Relaxed surfaces of Zn2SnSiN4 (Pmn21)

Miller indices refer to the conventional cell with roughly a = 6.4 Å, b = 5.7 Å, c = 5.3 Å. A slab's termination, or an adsorbate's site, needn't be the most stable one. Unless it was free, the lattice is the bulk crystal's, which may come from another functional.

A (010) slab with O added as an adsorbate (16 N, 1 O, 4 Si, 4 Sn and 8 Zn atoms), relaxed in r2SCAN with the first 20 atoms held:
33
Lattice="5.2562 0 0 0 6.3482 0 0 0 23.6665" pbc="T T F"
N 0.608 1.431 5.967
N 0.608 4.917 5.967
Zn 2.508 1.547 6.154
Zn 2.508 4.801 6.154
Si 0.036 0 6.755
N 3.529 0 6.786
Sn 0.021 3.174 6.836
N 3.21 3.174 7.072
N 0.568 0 8.475
Sn 2.633 0 8.693
N 0.888 3.174 8.747
Si 2.622 3.174 8.762
Zn 0.023 1.584 9.626
N 3.237 1.756 9.592
N 3.237 4.592 9.592
Zn 0.023 4.764 9.626
Zn 2.651 1.59 11.541
Zn 2.651 4.758 11.541
N 0.609 1.418 11.575
N 0.609 4.93 11.575
N 3.505 6.346 12.427
Si 5.242 6.344 12.408
Sn 0.031 3.182 12.487
N 3.228 3.187 12.707
N 0.57 6.321 14.073
Sn 2.627 0.005 14.356
N 0.926 3.125 14.366
Si 2.674 3.085 14.379
Zn 5.162 1.588 15.02
N 3.269 1.718 15.209
N 3.268 4.562 15.186
Zn 0.203 4.729 15.294
O 2.168 5.075 16.153

A (010) slab with O added as an adsorbate (16 N, 1 O, 4 Si, 4 Sn and 8 Zn atoms), relaxed in r2SCAN with the first 20 atoms held:
33
Lattice="5.2562 0 0 0 6.3482 0 0 0 23.6665" pbc="T T F"
N 0.608 1.431 5.967
N 0.608 4.917 5.967
Zn 2.508 1.547 6.154
Zn 2.508 4.801 6.154
Si 0.036 0 6.755
N 3.529 0 6.786
Sn 0.021 3.174 6.836
N 3.21 3.174 7.072
N 0.568 0 8.475
Sn 2.633 0 8.693
N 0.888 3.174 8.747
Si 2.622 3.174 8.762
Zn 0.023 1.584 9.626
N 3.237 1.756 9.592
N 3.237 4.592 9.592
Zn 0.023 4.764 9.626
Zn 2.651 1.59 11.541
Zn 2.651 4.758 11.541
N 0.609 1.418 11.575
N 0.609 4.93 11.575
Si 0.008 0.005 12.417
N 3.525 0.001 12.409
Sn 0.007 3.167 12.484
N 3.208 3.156 12.719
N 0.586 0.021 14.092
N 0.899 3.243 14.338
Sn 2.666 6.328 14.305
Si 2.637 3.253 14.404
Zn 5.145 4.755 15.056
N 3.248 4.623 15.22
Zn 0.352 1.627 15.331
N 2.915 1.761 15.337
O 3.988 1.688 16.294

A (010) slab with O added as an adsorbate (16 N, 1 O, 4 Si, 4 Sn and 8 Zn atoms), relaxed in r2SCAN with the first 20 atoms held:
33
Lattice="5.2562 0 0 0 6.3482 0 0 0 23.6665" pbc="T T F"
N 0.608 1.431 5.967
N 0.608 4.917 5.967
Zn 2.508 1.547 6.154
Zn 2.508 4.801 6.154
Si 0.036 0 6.755
N 3.529 0 6.786
Sn 0.021 3.174 6.836
N 3.21 3.174 7.072
N 0.568 0 8.475
Sn 2.633 0 8.693
N 0.888 3.174 8.747
Si 2.622 3.174 8.762
Zn 0.023 1.584 9.626
N 3.237 1.756 9.592
N 3.237 4.592 9.592
Zn 0.023 4.764 9.626
Zn 2.651 1.59 11.541
Zn 2.651 4.758 11.541
N 0.609 1.418 11.575
N 0.609 4.93 11.575
N 3.541 0.002 12.441
Si 5.253 -0.001 12.38
Sn 5.246 3.174 12.516
N 3.17 3.171 12.716
N 0.801 6.247 13.945
N 0.864 3.141 14.421
Si 2.623 3.158 14.43
Sn 2.789 6.329 14.388
N 3.178 1.761 15.261
Zn 5.089 4.508 15.335
N 3.192 4.552 15.262
O 0.372 0.002 15.38
Zn 5.068 1.827 15.363

A (010) slab with O added as an adsorbate (16 N, 1 O, 4 Si, 4 Sn and 8 Zn atoms, net moment 2 μB), relaxed in r2SCAN with the first 20 atoms held:
33
Lattice="5.2562 0 0 0 6.3482 0 0 0 23.6665" pbc="T T F"
N 0.608 1.431 5.967
N 0.608 4.917 5.967
Zn 2.508 1.547 6.154
Zn 2.508 4.801 6.154
Si 0.036 0 6.755
N 3.529 0 6.786
Sn 0.021 3.174 6.836
N 3.21 3.174 7.072
N 0.568 0 8.475
Sn 2.633 0 8.693
N 0.888 3.174 8.747
Si 2.622 3.174 8.762
Zn 0.023 1.584 9.626
N 3.237 1.756 9.592
N 3.237 4.592 9.592
Zn 0.023 4.764 9.626
Zn 2.651 1.59 11.541
Zn 2.651 4.758 11.541
N 0.609 1.418 11.575
N 0.609 4.93 11.575
Si 5.229 0.001 12.371
N 3.5 6.342 12.446
Sn 0.078 3.176 12.584
N 3.248 3.154 12.717
N 0.669 0.037 13.948
Si 2.749 3.243 14.412
Sn 2.662 6.321 14.434
N 0.995 3.21 14.483
N 3.455 1.776 15.064
N 3.42 4.601 15.183
Zn 0.146 1.551 15.282
Zn 0.093 4.853 15.304
O 0.984 0.041 16.207

A (010) slab with S added as an adsorbate (16 N, 1 S, 4 Si, 4 Sn and 8 Zn atoms), relaxed in r2SCAN with the first 20 atoms held:
33
Lattice="5.2562 0 0 0 6.3482 0 0 0 23.6665" pbc="T T F"
N 0.608 1.431 5.967
N 0.608 4.917 5.967
Zn 2.508 1.547 6.154
Zn 2.508 4.801 6.154
Si 0.036 0 6.755
N 3.529 0 6.786
Sn 0.021 3.174 6.836
N 3.21 3.174 7.072
N 0.568 0 8.475
Sn 2.633 0 8.693
N 0.888 3.174 8.747
Si 2.622 3.174 8.762
Zn 0.023 1.584 9.626
N 3.237 1.756 9.592
N 3.237 4.592 9.592
Zn 0.023 4.764 9.626
Zn 2.651 1.59 11.541
Zn 2.651 4.758 11.541
N 0.609 1.418 11.575
N 0.609 4.93 11.575
Si 0.002 6.34 12.414
N 3.516 6.345 12.425
Sn 0.029 3.185 12.497
N 3.223 3.204 12.716
N 0.575 6.291 14.085
Sn 2.639 0.007 14.321
N 0.915 3.125 14.357
Si 2.661 3.092 14.388
Zn 5.184 1.575 15.033
N 3.28 1.715 15.189
N 3.227 4.567 15.26
Zn 0.139 4.703 15.402
S 2.113 4.838 16.722

A (010) slab (16 N, 4 Si, 4 Sn and 8 Zn atoms), relaxed in HSE06+D4 with the first 20 atoms held:
32
Lattice="5.2562 0 0 0 6.3482 0 0 0 23.6665" pbc="T T F"
N 0.608 1.431 5.967
N 0.608 4.917 5.967
Zn 2.508 1.547 6.154
Zn 2.508 4.801 6.154
Si 0.036 0 6.755
N 3.529 0 6.786
Sn 0.021 3.174 6.836
N 3.21 3.174 7.072
N 0.568 0 8.475
Sn 2.633 0 8.693
N 0.888 3.174 8.747
Si 2.622 3.174 8.762
Zn 0.023 1.584 9.626
N 3.237 1.756 9.592
N 3.237 4.592 9.592
Zn 0.023 4.764 9.626
Zn 2.651 1.59 11.541
Zn 2.651 4.758 11.541
N 0.609 1.418 11.575
N 0.609 4.93 11.575
N 3.52 0 12.405
Si 5.251 0 12.393
Sn 0.007 3.174 12.445
N 3.212 3.174 12.662
N 0.59 0 14.073
Sn 2.648 0 14.293
N 0.901 3.174 14.332
Si 2.664 3.174 14.367
Zn 5.139 1.629 14.974
Zn 5.139 4.719 14.974
N 3.233 1.74 15.146
N 3.233 4.608 15.146

A (010) slab with O added as an adsorbate (16 N, 1 O, 4 Si, 4 Sn and 8 Zn atoms), relaxed in HSE06+D4 with the first 20 atoms held:
33
Lattice="5.2562 0 0 0 6.3482 0 0 0 23.6665" pbc="T T F"
N 0.608 1.431 5.967
N 0.608 4.917 5.967
Zn 2.508 1.547 6.154
Zn 2.508 4.801 6.154
Si 0.036 0 6.755
N 3.529 0 6.786
Sn 0.021 3.174 6.836
N 3.21 3.174 7.072
N 0.568 0 8.475
Sn 2.633 0 8.693
N 0.888 3.174 8.747
Si 2.622 3.174 8.762
Zn 0.023 1.584 9.626
N 3.237 1.756 9.592
N 3.237 4.592 9.592
Zn 0.023 4.764 9.626
Zn 2.651 1.59 11.541
Zn 2.651 4.758 11.541
N 0.609 1.418 11.575
N 0.609 4.93 11.575
N 3.512 6.346 12.409
Si 5.245 6.344 12.396
Sn 0.029 3.182 12.46
N 3.24 3.189 12.679
N 0.58 6.321 14.054
Sn 2.629 0.006 14.309
N 0.923 3.123 14.32
Si 2.67 3.087 14.338
Zn 5.163 1.591 14.988
N 3.238 4.57 15.146
N 3.264 1.713 15.153
Zn 0.205 4.724 15.253
O 2.178 5.038 16.12

A (010) slab with O added as an adsorbate (16 N, 1 O, 4 Si, 4 Sn and 8 Zn atoms), relaxed in HSE06+D4 with the first 20 atoms held:
33
Lattice="5.2562 0 0 0 6.3482 0 0 0 23.6665" pbc="T T F"
N 0.608 1.431 5.967
N 0.608 4.917 5.967
Zn 2.508 1.547 6.154
Zn 2.508 4.801 6.154
Si 0.036 0 6.755
N 3.529 0 6.786
Sn 0.021 3.174 6.836
N 3.21 3.174 7.072
N 0.568 0 8.475
Sn 2.633 0 8.693
N 0.888 3.174 8.747
Si 2.622 3.174 8.762
Zn 0.023 1.584 9.626
N 3.237 1.756 9.592
N 3.237 4.592 9.592
Zn 0.023 4.764 9.626
Zn 2.651 1.59 11.541
Zn 2.651 4.758 11.541
N 0.609 1.418 11.575
N 0.609 4.93 11.575
Si 0.009 0.005 12.405
N 3.529 0.002 12.399
Sn 0.008 3.168 12.456
N 3.222 3.156 12.688
N 0.598 0.017 14.069
N 0.902 3.242 14.289
Sn 2.664 6.323 14.27
Si 2.638 3.248 14.359
Zn 5.149 4.75 15.02
N 3.248 4.622 15.164
Zn 0.356 1.629 15.279
N 2.924 1.753 15.276
O 3.984 1.681 16.227

A (010) slab with S added as an adsorbate (16 N, 1 S, 4 Si, 4 Sn and 8 Zn atoms), relaxed in HSE06+D4 with the first 20 atoms held:
33
Lattice="5.2562 0 0 0 6.3482 0 0 0 23.6665" pbc="T T F"
N 0.608 1.431 5.967
N 0.608 4.917 5.967
Zn 2.508 1.547 6.154
Zn 2.508 4.801 6.154
Si 0.036 0 6.755
N 3.529 0 6.786
Sn 0.021 3.174 6.836
N 3.21 3.174 7.072
N 0.568 0 8.475
Sn 2.633 0 8.693
N 0.888 3.174 8.747
Si 2.622 3.174 8.762
Zn 0.023 1.584 9.626
N 3.237 1.756 9.592
N 3.237 4.592 9.592
Zn 0.023 4.764 9.626
Zn 2.651 1.59 11.541
Zn 2.651 4.758 11.541
N 0.609 1.418 11.575
N 0.609 4.93 11.575
Si 0.002 6.341 12.402
N 3.52 6.343 12.413
Sn 0.028 3.184 12.468
N 3.236 3.201 12.685
N 0.584 6.3 14.062
Sn 2.635 0.01 14.286
N 0.918 3.125 14.31
Si 2.662 3.092 14.344
Zn 5.182 1.582 15.001
N 3.276 1.714 15.137
N 3.224 4.571 15.203
Zn 0.137 4.704 15.33
S 2.129 4.842 16.654

A (010) slab (16 N, 4 Si, 4 Sn and 8 Zn atoms), relaxed in RPBE:
32
Lattice="5.3524 0 0 0 6.45 0 0 0 23.8425" pbc="T T F"
N 0.613 1.45 7.207
N 0.613 5 7.207
Zn 2.546 1.57 7.412
Zn 2.546 4.88 7.412
Si 0.042 0 8.025
N 3.602 0 8.046
Sn 0.024 3.225 8.105
N 3.272 3.225 8.345
N 0.581 0 9.767
Sn 2.682 0 9.983
N 0.912 3.225 10.044
Si 2.67 3.225 10.057
Zn 0.026 1.611 10.943
N 3.293 1.786 10.906
N 3.293 4.664 10.906
Zn 0.026 4.839 10.943
N 0.617 1.439 12.937
Zn 2.703 1.614 12.9
Zn 2.703 4.836 12.9
N 0.617 5.011 12.937
N 3.588 0 13.798
Si 5.347 0 13.785
Sn 0.006 3.225 13.86
N 3.257 3.225 14.075
N 0.596 0 15.497
Sn 2.7 0 15.737
N 0.926 3.225 15.796
Si 2.718 3.225 15.818
Zn 5.222 1.655 16.43
Zn 5.222 4.795 16.43
N 3.289 1.775 16.635
N 3.289 4.675 16.635

A (010) slab with H added as an adsorbate (1 H, 16 N, 4 Si, 4 Sn and 8 Zn atoms, net moment 0.3 μB), relaxed in RPBE with the first 20 atoms held:
33
Lattice="5.3524 0 0 0 6.45 0 0 0 23.8425" pbc="T T F"
N 0.613 1.45 5.957
N 0.613 5 5.957
Zn 2.546 1.57 6.162
Zn 2.546 4.88 6.162
Si 0.042 0 6.775
N 3.602 0 6.796
Sn 0.024 3.225 6.855
N 3.272 3.225 7.095
N 0.581 0 8.517
Sn 2.682 0 8.733
N 0.912 3.225 8.794
Si 2.67 3.225 8.807
Zn 0.026 1.611 9.693
N 3.293 1.786 9.656
N 3.293 4.664 9.656
Zn 0.026 4.839 9.693
Zn 2.703 1.614 11.65
Zn 2.703 4.836 11.65
N 0.617 1.439 11.687
N 0.617 5.011 11.687
Si 0.008 6.448 12.53
Sn 0.035 3.229 12.631
N 3.595 6.441 12.577
N 3.28 3.249 12.882
N 0.599 6.445 14.239
Sn 2.691 0.044 14.468
Si 2.713 3.141 14.557
N 0.941 3.21 14.584
Zn 5.264 1.627 15.272
N 3.307 1.765 15.445
N 3.34 4.644 15.408
Zn 0.056 4.834 15.388
H 3.017 4.655 16.384

A (010) slab with CO added as an adsorbate (1 C, 32 N, 1 O, 8 Si, 8 Sn and 16 Zn atoms), relaxed in r2SCAN with the first 32 atoms held:
66
Lattice="5.2562 6.3482 0 -5.2562 6.3482 0 0 0 23.6665" pbc="T T F"
N 0.608 1.431 5.967
N 0.608 4.917 5.967
N 0.608 7.779 5.967
N 0.608 11.265 5.967
Zn -2.748 4.801 6.154
Zn 2.508 4.801 6.154
Zn -2.748 7.895 6.154
Zn 2.508 7.895 6.154
Sn 0.021 3.174 6.836
Si -5.22 6.348 6.755
N -1.728 6.348 6.786
Si 0.036 6.348 6.755
N 3.529 6.348 6.786
Sn 0.021 9.522 6.836
N -2.046 3.174 7.072
N -2.046 9.522 7.072
N -4.688 6.348 8.475
N 0.568 6.348 8.475
N 0.888 3.174 8.747
Sn -2.623 6.348 8.693
Sn 2.633 6.348 8.693
N 0.888 9.522 8.747
Si 2.622 3.174 8.762
Si 2.622 9.522 8.762
Zn 0.023 1.584 9.626
N -2.019 4.592 9.592
N 3.237 4.592 9.592
Zn 0.023 4.764 9.626
Zn 0.023 7.932 9.626
N -2.019 8.104 9.592
N 3.237 8.104 9.592
Zn 0.023 11.113 9.626
Zn -2.604 4.758 11.538
Zn 2.649 4.755 11.537
Zn -2.61 7.94 11.542
Zn 2.652 7.939 11.538
N 0.604 1.427 11.58
N 0.609 4.931 11.572
N 0.609 7.764 11.576
N 0.611 11.28 11.572
Si -0.002 0.003 12.402
N -1.743 6.35 12.416
Si -0.008 6.344 12.409
N 3.518 6.345 12.416
Sn -0.001 3.189 12.488
Sn 0.013 9.523 12.47
N -2.064 3.173 12.693
N -2.053 9.526 12.694
N -4.67 6.339 14.093
N 0.573 6.335 14.091
Sn -2.595 6.331 14.33
Sn 2.639 6.35 14.312
Si -2.586 3.178 14.414
N 0.897 3.17 14.375
Si -2.598 9.511 14.404
N 0.901 9.525 14.383
Zn -0.122 1.617 14.993
Zn -0.12 7.97 14.994
Zn -0.13 11.068 15.008
N -2.002 4.597 15.202
N 3.217 4.603 15.209
Zn -0.057 4.733 15.188
N -2.021 8.086 15.201
N 3.234 8.085 15.201
C 0.938 4.788 17.058
O 1.351 4.589 18.086

A (010) slab with CO added as an adsorbate (1 C, 32 N, 1 O, 8 Si, 8 Sn and 16 Zn atoms), relaxed in r2SCAN with the first 32 atoms held:
66
Lattice="5.2562 6.3482 0 -5.2562 6.3482 0 0 0 23.6665" pbc="T T F"
N 0.608 1.431 5.967
N 0.608 4.917 5.967
N 0.608 7.779 5.967
N 0.608 11.265 5.967
Zn -2.748 4.801 6.154
Zn 2.508 4.801 6.154
Zn -2.748 7.895 6.154
Zn 2.508 7.895 6.154
Sn 0.021 3.174 6.836
Si -5.22 6.348 6.755
N -1.728 6.348 6.786
Si 0.036 6.348 6.755
N 3.529 6.348 6.786
Sn 0.021 9.522 6.836
N -2.046 3.174 7.072
N -2.046 9.522 7.072
N -4.688 6.348 8.475
N 0.568 6.348 8.475
N 0.888 3.174 8.747
Sn -2.623 6.348 8.693
Sn 2.633 6.348 8.693
N 0.888 9.522 8.747
Si 2.622 3.174 8.762
Si 2.622 9.522 8.762
Zn 0.023 1.584 9.626
N -2.019 4.592 9.592
N 3.237 4.592 9.592
Zn 0.023 4.764 9.626
Zn 0.023 7.932 9.626
N -2.019 8.104 9.592
N 3.237 8.104 9.592
Zn 0.023 11.113 9.626
Zn 2.652 4.744 11.539
Zn -2.614 4.761 11.534
Zn -2.609 7.936 11.535
Zn 2.646 7.939 11.534
N 0.611 1.415 11.573
N 0.611 4.943 11.572
N 0.607 7.774 11.569
N 0.602 11.261 11.583
N 3.518 6.341 12.399
N -1.732 6.358 12.43
Si 0.011 6.365 12.419
Si -0.006 12.688 12.398
Sn -0.004 3.184 12.452
Sn 0.008 9.5 12.515
N -2.059 3.178 12.674
N -2.063 9.496 12.719
N -4.687 6.345 14.092
N 0.615 6.386 14.09
N 0.866 3.218 14.348
Sn -2.621 6.311 14.306
Sn 2.684 6.344 14.31
Si -2.57 3.184 14.393
Si 2.613 3.221 14.399
N 0.928 9.528 14.378
Zn -0.09 1.644 15.032
Zn -0.105 4.782 15.024
Zn -0.107 11.047 15.038
N -2.002 4.607 15.196
N 3.241 4.602 15.202
N 3.246 8.095 15.183
N -2.234 8.095 15.26
Zn 0.284 7.94 15.367
C -1.349 7.993 16.444
O -1.798 7.966 17.548

A (010) slab (32 N, 8 Si, 8 Sn and 16 Zn atoms), relaxed in HSE06+D4 with the first 32 atoms held:
64
Lattice="5.2562 6.3482 0 -5.2562 6.3482 0 0 0 23.6665" pbc="T T F"
N 0.608 1.431 5.967
N 0.608 4.917 5.967
N 0.608 7.779 5.967
N 0.608 11.265 5.967
Zn -2.748 4.801 6.154
Zn 2.508 4.801 6.154
Zn -2.748 7.895 6.154
Zn 2.508 7.895 6.154
Sn 0.021 3.174 6.836
Si -5.22 6.348 6.755
N -1.728 6.348 6.786
Si 0.036 6.348 6.755
N 3.529 6.348 6.786
Sn 0.021 9.522 6.836
N -2.046 3.174 7.072
N -2.046 9.522 7.072
N -4.688 6.348 8.475
N 0.568 6.348 8.475
N 0.888 3.174 8.747
Sn -2.623 6.348 8.693
Sn 2.633 6.348 8.693
N 0.888 9.522 8.747
Si 2.622 3.174 8.762
Si 2.622 9.522 8.762
Zn 0.023 1.584 9.626
N -2.019 4.592 9.592
N 3.237 4.592 9.592
Zn 0.023 4.764 9.626
Zn 0.023 7.932 9.626
N -2.019 8.104 9.592
N 3.237 8.104 9.592
Zn 0.023 11.113 9.626
Zn -2.608 4.759 11.525
Zn 2.649 4.759 11.525
Zn -2.608 7.937 11.525
Zn 2.649 7.937 11.525
N 0.606 1.421 11.564
N 0.606 4.928 11.564
N 0.606 7.769 11.564
N 0.606 11.276 11.564
Sn 0.003 3.174 12.438
N -1.738 6.348 12.394
Si -0.007 6.348 12.383
N 3.518 6.348 12.394
Si 5.249 6.348 12.383
Sn 0.003 9.522 12.438
N -2.049 3.174 12.651
N -2.049 9.522 12.651
N -4.668 6.348 14.062
N 0.588 6.348 14.062
N 0.898 3.174 14.324
Sn -2.61 6.348 14.282
Sn 2.646 6.348 14.282
N 0.898 9.522 14.324
Si -2.594 3.174 14.357
Si -2.594 9.522 14.357
Zn -0.119 1.628 14.966
Zn -0.119 4.72 14.966
Zn -0.119 7.977 14.966
Zn -0.119 11.068 14.966
N -2.025 4.608 15.137
N 3.231 4.608 15.137
N -2.025 8.088 15.137
N 3.231 8.088 15.137

A (010) slab with CO added as an adsorbate (1 C, 32 N, 1 O, 8 Si, 8 Sn and 16 Zn atoms), relaxed in HSE06+D4 with the first 32 atoms held:
66
Lattice="5.2562 6.3482 0 -5.2562 6.3482 0 0 0 23.6665" pbc="T T F"
N 0.608 1.431 5.967
N 0.608 4.917 5.967
N 0.608 7.779 5.967
N 0.608 11.265 5.967
Zn -2.748 4.801 6.154
Zn 2.508 4.801 6.154
Zn -2.748 7.895 6.154
Zn 2.508 7.895 6.154
Sn 0.021 3.174 6.836
Si -5.22 6.348 6.755
N -1.728 6.348 6.786
Si 0.036 6.348 6.755
N 3.529 6.348 6.786
Sn 0.021 9.522 6.836
N -2.046 3.174 7.072
N -2.046 9.522 7.072
N -4.688 6.348 8.475
N 0.568 6.348 8.475
N 0.888 3.174 8.747
Sn -2.623 6.348 8.693
Sn 2.633 6.348 8.693
N 0.888 9.522 8.747
Si 2.622 3.174 8.762
Si 2.622 9.522 8.762
Zn 0.023 1.584 9.626
N -2.019 4.592 9.592
N 3.237 4.592 9.592
Zn 0.023 4.764 9.626
Zn 0.023 7.932 9.626
N -2.019 8.104 9.592
N 3.237 8.104 9.592
Zn 0.023 11.113 9.626
Zn -2.606 4.759 11.524
Zn 2.647 4.756 11.522
Zn -2.612 7.94 11.526
Zn 2.65 7.939 11.522
N 0.602 1.428 11.567
N 0.606 4.928 11.561
N 0.606 7.766 11.563
N 0.608 11.277 11.56
Si -0.002 0.002 12.379
Sn -0.003 3.187 12.45
N -1.74 6.35 12.391
Si -0.008 6.345 12.385
N 3.521 6.345 12.389
Sn 0.009 9.523 12.433
N -2.055 3.173 12.654
N -2.043 9.526 12.654
N -4.665 6.339 14.06
N 0.582 6.339 14.058
N 0.895 3.168 14.318
Sn -2.6 6.333 14.282
Sn 2.638 6.35 14.264
Si -2.601 9.513 14.35
N 0.896 9.524 14.327
Si -2.591 3.178 14.361
Zn -0.122 1.621 14.947
Zn -0.121 7.973 14.948
Zn -0.131 11.066 14.96
N -2.012 4.602 15.141
N 3.211 4.606 15.148
Zn -0.068 4.728 15.108
N -2.028 8.084 15.139
N 3.228 8.082 15.138
C 0.999 4.781 17.052
O 1.465 4.634 18.059
